Relaxed surfaces of ScSiI (P-3m1)

Miller indices refer to the conventional cell with roughly a = 3.9 Å, c = 10.8 Å. A slab's termination, or an adsorbate's site, needn't be the most stable one. Unless it was free, the lattice is the bulk crystal's, which may come from another functional.

A (0001) slab (2 I, 2 Sc and 2 Si atoms), relaxed in r2SCAN+rVV10:
6
Lattice="3.9716 0 0 -1.9858 3.4395 0 0 0 22.2263" pbc="T T F"
I 0 2.293 7.45
Sc 0 0 9.378
Si 1.986 1.147 10.995
Si 0 2.293 11.232
Sc 0 0 12.848
I 1.986 1.147 14.776
